Relaxed surfaces of As2Zr (P4/nmm)

Miller indices refer to the conventional cell with roughly a = 3.8 Å, c = 8.1 Å. A slab's termination, or an adsorbate's site, needn't be the most stable one. Unless it was free, the lattice is the bulk crystal's, which may come from another functional.

A (111) slab (20 As and 10 Zr atoms), relaxed in r2SCAN:
30
Lattice="5.3203 0 0 2.6601 8.5927 0 0 0 26.2872" pbc="T T F"
As 2.66 2.337 7.686
Zr 5.32 1.699 7.888
As 4.09 7.827 7.921
As 6.55 7.827 7.921
As 5.32 4.483 8.383
Zr 2.66 5.219 8.771
Zr 2.66 0.82 10.074
As 5.32 1.677 10.456
As 3.978 6.962 10.527
As 6.663 6.962 10.527
As 2.66 3.57 10.916
Zr 5.32 4.462 11.185
Zr 2.66 8.566 12.588
As 2.66 0.888 12.869
As 3.991 6.122 13.144
As 6.65 6.122 13.144
As 5.32 2.764 13.419
Zr 2.66 3.678 13.699
Zr 5.32 7.782 15.102
As 5.32 0.081 15.371
As 2.66 1.974 15.831
As 3.978 5.282 15.76
As 6.663 5.282 15.76
Zr 5.32 2.832 16.213
Zr 2.66 7.025 17.516
As 5.32 7.761 17.904
Zr 2.66 1.952 18.4
As 4.09 4.418 18.367
As 6.55 4.418 18.367
As 5.32 1.315 18.601

A (001) slab (8 As and 4 Zr atoms), relaxed in r2SCAN:
12
Lattice="3.762 0 0 0 3.762 0 0 0 29.3966" pbc="T T F"
As 2.822 2.822 7.503
Zr 0.941 0.941 8.427
As 2.822 0.941 10.607
As 0.941 2.822 10.607
Zr 2.822 2.822 12.795
As 0.941 0.941 13.727
As 2.822 2.822 15.669
Zr 0.941 0.941 16.602
As 2.822 0.941 18.789
As 0.941 2.822 18.789
Zr 2.822 2.822 20.97
As 0.941 0.941 21.894

A (212) slab (28 As and 14 Zr atoms), relaxed in r2SCAN:
42
Lattice="8.4121 0 0 1.6824 8.8363 0 0 0 25.8523" pbc="T T F"
As 9.533 7.026 7.551
As 8.058 2.009 7.709
Zr 3.025 8.687 8.28
As 2.02 2.453 8.44
Zr 8.851 4.707 8.8
As 5.587 8.128 8.9
As 2.797 5.86 9.032
As 4.701 2.754 9.23
Zr 6.385 0.366 9.53
As 7.04 3.042 10.12
Zr 5.343 5.589 10.227
As 7.948 6.562 10.601
As 2.137 8.678 10.739
Zr 3.026 1.029 11.01
As 1.326 3.294 10.962
As 3.796 3.69 11.675
Zr 2.052 6.012 11.788
As 5.529 0.476 12.136
As 4.561 7.235 12.174
As 6.315 4.028 12.475
Zr 8.008 1.692 12.58
Zr 7.134 6.637 13.273
As 8.826 4.301 13.377
As 2.169 1.093 13.679
As 9.612 7.852 13.717
Zr 4.678 2.317 14.065
As 2.934 4.638 14.178
Zr 3.703 7.3 14.843
As 5.404 5.035 14.89
As 6.275 8.487 15.113
As 7.194 1.767 15.251
Zr 1.386 2.74 15.626
As 8.102 5.287 15.732
Zr 8.757 7.963 16.322
As 2.029 5.575 16.623
As 3.933 2.468 16.821
As 1.142 0.201 16.953
Zr 6.291 3.622 17.053
As 4.71 5.876 17.412
Zr 5.387 8.478 17.572
As 7.084 6.32 18.143
As 5.609 1.302 18.301

A (313) slab (40 As and 20 Zr atoms), relaxed in r2SCAN:
60
Lattice="8.9951 0 0 -1.5734 11.792 0 0 0 26.6803" pbc="T T F"
As 0.436 11.272 7.511
As 5.532 10.337 7.803
As 0.885 8.034 8.39
Zr 8.898 0.596 8.603
As 6.216 0.761 8.782
As 5.65 6.779 8.795
Zr 2.68 10.503 8.832
As 2.774 0.924 9.331
Zr 7.465 8.956 9.421
As -0.022 3.086 9.577
As 5.469 3.192 9.873
Zr 2.808 6.986 9.958
As 4.8 8.93 9.951
Zr 7.39 5.156 10.507
As 1.175 9.096 10.579
Zr 2.544 3.194 10.882
As 7.494 11.219 10.926
As 4.699 5.319 11.063
As 3.952 11.348 11.106
As 1.069 5.524 11.439
Zr 7.398 1.651 11.488
As 7.52 7.625 11.844
Zr 1.118 11.541 11.972
As 4.663 1.822 12.187
As 3.939 7.76 12.27
Zr 5.855 9.797 12.615
As 1.029 1.89 12.662
As 7.478 4.031 12.962
Zr 1.112 7.907 13.083
As 3.874 4.107 13.28
As 3.102 10.026 13.4
Zr 5.864 6.226 13.598
As -0.502 10.102 13.718
As 7.521 0.451 14.018
Zr 1.122 4.336 14.065
As 3.037 6.373 14.41
As 3.887 0.519 14.493
Zr 5.858 2.592 14.708
As -0.544 6.508 14.836
Zr 1.152 0.69 15.192
As 5.907 8.609 15.241
As 3.024 2.785 15.574
As 2.278 8.814 15.618
As 8.478 2.914 15.754
Zr 4.432 10.939 15.798
As 5.801 5.037 16.101
Zr -0.414 8.977 16.174
As 2.177 5.203 16.73
Zr 4.168 7.147 16.723
As 1.508 10.941 16.808
As 6.999 11.047 17.103
As 5.776 1.417 17.35
Zr -0.489 5.177 17.259
Zr 4.296 3.63 17.848
As 2.333 1.58 17.898
As 1.327 7.354 17.885
Zr 8.647 1.745 18.077
As 6.092 6.099 18.29
As 1.445 3.796 18.877
As 6.541 2.861 19.169

A (110) slab (40 As and 20 Zr atoms), relaxed in r2SCAN:
60
Lattice="8.1706 0 0 0 10.6406 0 0 0 28.3007" pbc="T T F"
As 0.571 1.209 7.542
As 0.566 9.402 7.584
As 5.343 2.652 8.647
As 5.355 7.999 8.639
As 2.999 5.32 8.727
Zr 6.373 0.007 8.795
Zr 2.559 2.675 9.108
Zr 5.717 5.327 9.093
Zr 2.594 7.96 9.118
As 3.479 0.005 9.264
As 0.095 4.037 9.905
As 0.109 6.618 9.959
As 0.224 1.37 10.073
As 0.222 9.283 10.096
As 5.166 0.008 11.217
Zr 6.064 2.672 11.406
Zr 6.055 7.985 11.414
Zr 2.224 5.318 11.522
As 5.089 5.326 11.584
Zr 2.229 10.637 11.647
As 3.193 2.681 11.656
As 3.197 7.956 11.672
As 0.061 3.986 12.743
As 0.008 1.315 12.798
As 0.029 6.655 12.765
As 8.158 9.319 12.858
As 5.053 2.665 14.049
Zr 5.976 0.001 14.116
Zr 6.037 5.33 14.118
As 5.055 7.987 14.073
Zr 2.195 2.659 14.185
As 3.115 5.314 14.227
Zr 2.134 7.97 14.182
As 3.118 10.635 14.252
As 0.013 3.982 15.442
As 8.163 1.345 15.503
As 8.141 6.646 15.536
As 8.109 9.314 15.558
As 4.974 5.345 16.629
As 4.978 10.62 16.645
Zr 5.942 2.664 16.654
As 3.082 7.975 16.717
Zr 5.947 7.982 16.778
Zr 2.116 5.316 16.887
Zr 2.107 10.629 16.895
As 3.005 2.652 17.084
As 7.946 1.29 18.227
As 7.949 4.018 18.205
As 8.062 6.682 18.342
As 8.076 9.263 18.396
As 4.692 2.655 19.037
Zr 5.577 5.341 19.183
Zr 2.453 7.973 19.208
Zr 5.612 10.626 19.193
Zr 1.798 2.653 19.506
As 5.172 7.98 19.574
As 2.828 0.008 19.654
As 2.815 5.301 19.662
As 7.604 3.899 20.717
As 7.6 1.451 20.758

A (113) slab (24 As and 12 Zr atoms), relaxed in r2SCAN:
36
Lattice="5.3203 0 0 2.6601 11.4213 0 0 0 26.9624" pbc="T T F"
As 5.32 2.937 7.676
Zr 2.66 3.241 8.383
As 4.109 5.923 8.612
As 6.531 5.923 8.612
As 2.66 0.831 9.422
As 5.32 8.692 9.494
Zr 2.66 8.16 9.611
Zr 5.32 1.594 10.111
As 1.343 4.058 10.656
As 3.977 4.058 10.656
Zr 5.32 6.417 11.246
As 2.66 10.43 11.186
As 2.66 7.035 11.926
Zr 5.32 11.048 11.914
As 1.341 2.14 12.566
As 3.979 2.14 12.566
As 5.32 8.556 13.136
Zr 2.66 4.582 13.196
As 5.32 5.262 13.827
Zr 2.66 9.236 13.766
As 1.319 0.257 14.397
As 4.001 0.257 14.397
Zr 5.32 2.77 15.049
As 2.66 6.783 15.037
Zr 5.32 7.4 15.717
As 2.66 3.388 15.776
As 3.977 9.76 16.306
As 6.664 9.76 16.306
Zr 2.66 0.803 16.851
Zr 2.66 5.658 17.351
As 5.32 1.566 17.54
As 5.32 5.126 17.468
As 4.109 7.895 18.351
As 6.531 7.895 18.351
Zr 2.66 10.576 18.579
As 5.32 10.881 19.286

A (112) slab (20 As and 10 Zr atoms), relaxed in r2SCAN:
30
Lattice="5.3203 0 0 0 9.7501 0 0 0 25.0849" pbc="T T F"
As 0 3.134 7.615
As 1.234 6.928 7.912
As 4.086 6.928 7.912
As 0 0.589 8.048
Zr 2.66 4.287 8.207
Zr 2.66 9.343 8.409
As 2.66 2.067 9.706
Zr 0 2.805 10.322
As 1.324 5.44 10.289
As 3.996 5.44 10.289
Zr 0 7.933 10.432
As 2.66 8.725 10.936
As 0 0.573 11.94
Zr 2.66 1.401 12.443
As 1.349 3.944 12.542
As 3.971 3.944 12.542
Zr 2.66 6.487 12.642
As 0 7.314 13.145
As 2.66 8.913 14.149
Zr 0 9.705 14.653
As 1.324 2.448 14.796
As 3.996 2.448 14.796
Zr 0 5.083 14.763
As 2.66 5.821 15.379
Zr 2.66 8.295 16.676
Zr 2.66 3.601 16.878
As 0 7.299 17.037
As 1.234 0.96 17.173
As 4.086 0.96 17.173
As 0 4.754 17.47

A (321) slab (40 As and 20 Zr atoms), relaxed in r2SCAN:
60
Lattice="9.7501 0 0 2.4923 11.4591 0 0 0 25.3109" pbc="T T F"
As 8.799 8.639 7.46
As 7.466 3.839 7.826
As 11.198 8.172 8.03
Zr 10.464 10.701 7.995
As 8.866 1.898 8.202
As 3.314 10.958 8.594
Zr 8.848 6.303 8.712
As 1.179 4.611 8.864
Zr 3.379 6.312 8.875
As 4.586 8.897 9.043
As 4.214 3.738 9.236
As 6.148 6.64 9.441
Zr 1.842 2.049 9.628
As 4.092 0.368 9.801
Zr 6.363 2.04 9.802
As 7.47 4.551 10.329
As 9.579 10.77 10.382
Zr 7.243 9.173 10.457
Zr 2.133 9.109 10.695
As 8.983 2.294 10.862
As 9.507 7.522 10.986
As 0.704 0.166 11.359
As 2.76 6.442 11.357
Zr 10.127 4.82 11.564
Zr 5.015 4.774 11.694
As 4.716 9.399 11.767
As 2.614 3.159 11.957
As 6.107 7.279 12.311
As 5.691 2.138 12.381
Zr 3.323 0.494 12.51
Zr 7.879 0.426 12.801
As 8.003 10.24 12.93
As 7.587 5.099 13
As 11.08 9.22 13.354
As 8.978 2.98 13.543
Zr 8.679 7.605 13.616
Zr 3.567 7.558 13.747
As 0.747 0.753 13.952
As 10.934 5.937 13.954
As 4.187 4.856 14.325
As 4.711 10.085 14.449
Zr 1.811 3.269 14.616
As 4.115 1.609 14.929
Zr 6.451 3.206 14.854
As 6.224 7.827 14.982
As 7.11 0.551 15.51
Zr 7.331 10.338 15.509
Zr 11.852 10.33 15.683
As 7.546 5.738 15.87
As 9.48 8.64 16.075
As 9.108 3.481 16.268
Zr 10.315 6.066 16.436
As 2.765 7.767 16.447
Zr 4.846 6.075 16.599
As 0.629 1.42 16.717
As 4.828 10.48 17.109
Zr 3.23 1.678 17.316
As 2.496 4.207 17.281
As 6.228 8.539 17.485
As 4.895 3.739 17.851

A (212) slab (56 As and 28 Zr atoms), relaxed in r2SCAN:
84
Lattice="8.9951 0 0 -3.1468 16.5273 0 0 0 25.927" pbc="T T F"
As 5.424 4.885 7.458
As -1.833 13.773 7.637
As 2.339 16.175 7.728
As 0.332 5.598 7.795
Zr 7.519 3.512 8.268
As -0.492 11.834 8.44
As 1.185 3.226 8.509
Zr 5.658 11.666 8.482
As 7.512 0.763 8.647
Zr 3.098 5.243 8.823
Zr 1.676 13.735 8.865
As 4.724 3.134 9.04
As 5.902 9.116 8.959
As 3.067 11.468 8.984
As 1.944 0.823 9.343
As 0.435 9.039 9.261
Zr 7.402 6.922 9.586
Zr 5.909 15.23 9.673
As 1.135 6.778 10.13
Zr 4.828 0.525 10.203
Zr 3.281 8.937 10.224
As -0.386 15.006 10.203
As 4.752 6.526 10.569
As 7.323 4.357 10.739
As 3.308 14.75 10.696
As 0.298 12.503 10.905
As 5.792 12.658 10.87
As 1.898 4.159 11.024
Zr -0.018 2.104 11.136
Zr -1.538 10.362 11.065
As 2.727 1.792 11.705
As 1.18 10.066 11.735
Zr 4.689 3.939 11.798
Zr 3.144 12.191 11.78
As 6.369 1.688 12.158
As 7.341 7.793 12.164
As 4.813 9.963 12.2
As 5.81 16.064 12.257
As 1.962 7.709 12.51
As 0.424 15.897 12.528
Zr -0.014 5.573 12.604
Zr -1.529 13.819 12.684
Zr 4.676 7.332 13.243
Zr 3.16 15.578 13.323
As 2.723 5.254 13.399
As 1.185 13.442 13.417
As 6.332 5.086 13.67
As -1.666 11.188 13.727
As -0.076 2.935 13.769
As 4.801 13.358 13.763
Zr 1.605 0.685 14.129
Zr 0.003 8.96 14.147
As 3.567 2.832 14.222
As 1.966 11.085 14.192
Zr 6.311 2.519 14.791
As 4.395 0.465 14.903
Zr 4.685 10.789 14.862
As 2.849 8.648 15.022
As 6.35 8.493 15.057
As 7.965 0.267 15.188
As -0.161 6.401 15.231
As -1.605 14.625 15.358
Zr 1.465 4.099 15.724
As 3.532 6.145 15.724
Zr -0.134 12.214 15.703
As 2.011 14.373 15.797
Zr 6.233 5.921 16.254
Zr 4.74 14.229 16.341
As 4.35 3.8 16.584
As 2.712 12.112 16.666
As 1.569 1.489 16.887
As 0.079 9.683 16.943
As 6.239 12.035 16.968
Zr 1.471 7.416 17.062
Zr 0.049 15.908 17.104
As 7.776 3.861 17.28
As 5.108 1.398 17.418
Zr 6.484 9.484 17.445
As 3.639 9.317 17.487
Zr 7.77 1.111 17.659
As 2.815 15.553 18.132
As 0.807 4.976 18.199
As 4.98 7.378 18.29
As -2.277 16.266 18.469

A (312) slab (40 As and 20 Zr atoms), relaxed in r2SCAN:
60
Lattice="9.7501 0 0 3.9439 10.3834 0 0 0 26.9658" pbc="T T F"
As 7.064 0.779 7.563
As 0.762 1.86 8.184
As 7.59 7.061 8.378
Zr 9.041 9.631 8.533
Zr 13.055 9.695 8.672
As 6.02 10.209 8.77
As 5.266 3.949 9.062
As 8.934 5.145 9.231
As 10.929 8.016 9.279
Zr 3.216 2.247 9.617
Zr 7.796 2.439 9.604
As 4.124 7.287 9.783
As 5.497 1.012 10.445
As 10.415 3.097 10.512
As 7.515 8.38 10.508
Zr 6.435 5.774 10.674
Zr 11.526 5.802 10.662
As 8.572 0.149 11.069
As 4.046 4.193 11.286
As 8.988 6.398 11.668
As 2.095 1.218 11.825
Zr 5.004 8.988 11.797
Zr 10.145 9.038 11.774
As 7.096 3.346 12.124
As 12.391 7.558 12.581
As 10.46 4.486 12.906
As 7.582 9.699 12.948
Zr 4.731 1.916 12.951
Zr 9.319 1.872 13.017
As 5.689 6.628 13.179
As 6.964 0.448 13.787
Zr 3.334 5.203 13.949
Zr 7.922 5.16 14.015
As 9.015 7.759 14.018
As 2.193 2.589 14.06
As 4.206 9.901 14.385
As 5.558 3.729 14.842
As 10.558 5.857 15.141
Zr 6.452 8.42 15.191
Zr 11.593 8.47 15.168
As 3.665 0.677 15.298
As 8.607 2.883 15.68
As 4.082 6.926 15.897
Zr 1.127 1.273 16.304
Zr 6.218 1.302 16.292
As 2.239 3.979 16.454
As 7.156 6.064 16.521
As 9.082 9.079 16.457
As 12.473 10.172 17.183
Zr 9.437 4.829 17.349
Zr 4.858 4.636 17.361
As 3.719 1.93 17.735
As 5.668 9.443 17.687
As 7.388 3.126 17.904
As 10.577 7.25 18.196
Zr 3.542 7.764 18.294
Zr 7.556 7.828 18.433
As 5.064 0.015 18.588
As 2.141 5.216 18.781
As 5.589 6.296 19.403

A (101) slab (20 As and 10 Zr atoms), relaxed in r2SCAN:
30
Lattice="3.762 0 0 0 8.9951 0 0 0 31.1907" pbc="T T F"
As 2.822 1.788 7.724
As 2.822 7.011 7.707
Zr 0.941 0.063 8.9
Zr 2.822 4.238 8.88
As 0.941 6.344 9.4
As 0.941 2.678 10.035
As 2.822 0.08 10.961
As 2.822 5.51 11.302
Zr 2.822 2.708 12.169
Zr 0.941 7.442 12.247
As 0.941 4.693 13.024
As 0.941 1.07 13.415
As 2.822 7.493 14.358
As 2.822 3.895 14.736
Zr 2.822 1.106 15.534
Zr 0.941 5.87 15.656
As 0.941 3.081 16.454
As 0.941 8.479 16.833
As 2.822 5.907 17.776
As 2.822 2.283 18.167
Zr 2.822 8.529 18.944
Zr 0.941 4.268 19.022
As 0.941 1.466 19.889
As 0.941 6.896 20.23
As 2.822 4.299 21.155
As 2.822 0.633 21.791
Zr 0.941 2.738 22.311
Zr 2.822 6.913 22.291
As 0.941 5.189 23.467
As 0.941 8.961 23.484
